Relaxed crystal structures

Cu2HgZn3Al2Te8 (C2), relaxed in r2SCAN:
{"group": "C2", "cell": {"a": 8.675, "b": 12.222, "c": 8.677, "beta": 89.99}, "sites": [["Zn", "2a", 0, 0, 0], ["Zn", "2b", 0, 0.5002, 0.5], ["Cu", "4c", 0.2467, 0.7499, 0.7447], ["Hg", "2a", 0, 0.4998, 0], ["Zn", "2b", 0, -0.0005, 0.5], ["Al", "4c", 0.2503, 0.7498, 0.2533], ["Te", "4c", 0.0023, 0.8726, 0.75], ["Te", "4c", 0.005, 0.3664, 0.2632], ["Te", "4c", 0.2386, 0.1354, 0.0043], ["Te", "4c", 0.2485, 0.6252, 0.5028]]}

Cu7HgTeI7 (R3m), relaxed in r2SCAN:
{"group": "R3m", "cell": {"a": 8.592, "c": 21.42}, "sites": [["Hg", "3a", 0, 0, 0.001], ["Cu", "3a", 0, 0, 0.4774], ["Cu", "9b", 0.5007, 0.4993, -0.0206], ["Cu", "9b", 0.5009, 0.4991, 0.4757], ["Te", "3a", 0, 0, 0.124], ["I", "3a", 0, 0, 0.6018], ["I", "9b", 0.5003, 0.4997, 0.1021], ["I", "9b", 0.5051, 0.4949, 0.601]]}

HgBe7Te8 (C2), relaxed in r2SCAN:
{"group": "C2", "cell": {"a": 12.867, "b": 5.774, "c": 11.545, "beta": 116.55}, "sites": [["Hg", "2a", 0, 0, 0], ["Be", "2b", 0, -0.0063, 0.5], ["Be", "4c", 0.0002, 0.4969, 0.7421], ["Be", "4c", 0.2461, 0.0004, 0.8688], ["Be", "4c", 0.2537, -0.0072, 0.3814], ["Te", "4c", 0.1374, 0.282, 0.9305], ["Te", "4c", 0.1356, 0.722, 0.209], ["Te", "4c", 0.1225, 0.2389, 0.4359], ["Te", "4c", 0.1239, 0.7456, 0.6836]]}

CuHgBe5AlTe8 (P-42m), relaxed in r2SCAN:
{"group": "P-42m", "cell": {"a": 5.867, "c": 11.737}, "sites": [["Hg", "1a", 0, 0, 0], ["Be", "1d", 0.5, 0.5, 0], ["Cu", "1c", 0, 0, 0.5], ["Al", "1b", 0.5, 0.5, 0.5], ["Be", "4m", 0, 0.5, 0.2507], ["Te", "4n", 0.2714, 0.2714, 0.1355], ["Te", "4n", 0.2418, 0.2418, 0.6321]]}

HgBe7Te8 (P-42m), relaxed in r2SCAN:
{"group": "P-42m", "cell": {"a": 5.774, "c": 11.545}, "sites": [["Hg", "1a", 0, 0, 0], ["Be", "1d", 0.5, 0.5, 0], ["Be", "1c", 0, 0, 0.5], ["Be", "1b", 0.5, 0.5, 0.5], ["Be", "4m", 0, 0.5, 0.2582], ["Te", "4n", 0.2723, 0.2723, 0.1396], ["Te", "4n", 0.2467, 0.2467, 0.6206]]}

Be7HgPo4Te4 (C2), relaxed in r2SCAN:
{"group": "C2", "cell": {"a": 13.082, "b": 5.869, "c": 11.774, "beta": 116.45}, "sites": [["Hg", "2a", 0, 0, 0], ["Be", "2b", 0, -0.0009, 0.5], ["Be", "4c", 0, 0.4992, 0.7339], ["Be", "4c", 0.2422, -0.0078, 0.862], ["Be", "4c", 0.2568, 0.0032, 0.3871], ["Po", "4c", 0.1378, 0.2843, 0.9285], ["Po", "4c", 0.1369, 0.7248, 0.2132], ["Te", "4c", 0.1226, 0.2424, 0.4378], ["Te", "4c", 0.1221, 0.7479, 0.6784]]}

Be7HgPo8 (C2), relaxed in r2SCAN:
{"group": "C2", "cell": {"a": 13.338, "b": 5.987, "c": 11.962, "beta": 116.55}, "sites": [["Hg", "2a", 0, 0, 0], ["Be", "2b", 0, -0.0074, 0.5], ["Be", "4c", 0.0002, 0.4961, 0.7421], ["Be", "4c", 0.2459, -0.0007, 0.8686], ["Be", "4c", 0.2538, -0.0084, 0.3815], ["Po", "4c", 0.1373, 0.2809, 0.9307], ["Po", "4c", 0.1354, 0.7219, 0.2084], ["Po", "4c", 0.1226, 0.2379, 0.4358], ["Po", "4c", 0.124, 0.7447, 0.6836]]}

Be7HgPo6Te2 (C2), relaxed in r2SCAN:
{"group": "C2", "cell": {"a": 13.216, "b": 5.931, "c": 11.854, "beta": 116.53}, "sites": [["Hg", "2a", 0, 0, 0], ["Be", "2b", 0, -0.0183, 0.5], ["Be", "4c", 0.0035, 0.5032, 0.7404], ["Be", "4c", 0.2422, -0.0085, 0.8629], ["Be", "4c", 0.2573, -0.0009, 0.3805], ["Po", "4c", 0.1386, 0.2811, 0.9305], ["Po", "4c", 0.1363, 0.722, 0.2102], ["Po", "4c", 0.1217, 0.2386, 0.4358], ["Te", "4c", 0.1229, 0.745, 0.6817]]}

HgBe7Te8 (C2), relaxed in r2SCAN:
{"group": "C2", "cell": {"a": 12.826, "b": 5.758, "c": 23.225, "beta": 116.55}, "sites": [["Hg", "4c", 0.8782, 0, 0.0332], ["Be", "4c", 0.6284, 0.0074, 0.1053], ["Be", "4c", 0.3802, 0.0024, 0.1705], ["Be", "4c", 0.1288, -0.0007, 0.2288], ["Be", "4c", 0.8752, -0.0018, 0.2881], ["Be", "4c", 0.6265, -0.0022, 0.3494], ["Be", "4c", 0.3761, -0.002, 0.4098], ["Be", "4c", 0.1248, -0.0021, 0.4694], ["Te", "2a", 0, 0.3318, 0], ["Te", "4c", 0.7515, 0.2646, 0.0815], ["Te", "4c", 0.5098, 0.2329, 0.142], ["Te", "4c", 0.2507, 0.2486, 0.1964], ["Te", "4c", 0.0026, 0.2443, 0.2593], ["Te", "4c", 0.7521, 0.2475, 0.3195], ["Te", "4c", 0.5001, 0.2462, 0.3788], ["Te", "4c", 0.2509, 0.2468, 0.44], ["Te", "2b", 0, 0.2462, 0.5]]}

HgBe7Te8 (P1), relaxed in r2SCAN:
{"group": "P1", "cell": {"a": 7.06, "b": 7.058, "c": 8.173, "alpha": 106.72, "beta": 89.91, "gamma": 80.42}, "sites": [["Hg", "1a", 0, 0, 0], ["Be", "1a", 0.254, 0.5024, 0.1304], ["Be", "1a", 0.5006, 0.002, 0.2577], ["Be", "1a", 0.7421, 0.5127, 0.3829], ["Be", "1a", -0.0061, 0.004, 0.5005], ["Be", "1a", 0.2466, 0.4963, 0.6208], ["Be", "1a", 0.491, 0.0059, 0.7451], ["Be", "1a", 0.7394, 0.5029, 0.8724], ["Te", "1a", 0.3462, 0.1376, 0.0382], ["Te", "1a", 0.0659, 0.5846, 0.8975], ["Te", "1a", 0.7889, 0.1367, 0.7607], ["Te", "1a", 0.7933, 0.1447, 0.3099], ["Te", "1a", 0.5625, 0.6318, 0.1585], ["Te", "1a", 0.0577, 0.6291, 0.4076], ["Te", "1a", 0.302, 0.1246, 0.5281], ["Te", "1a", 0.5519, 0.6366, 0.6601]]}
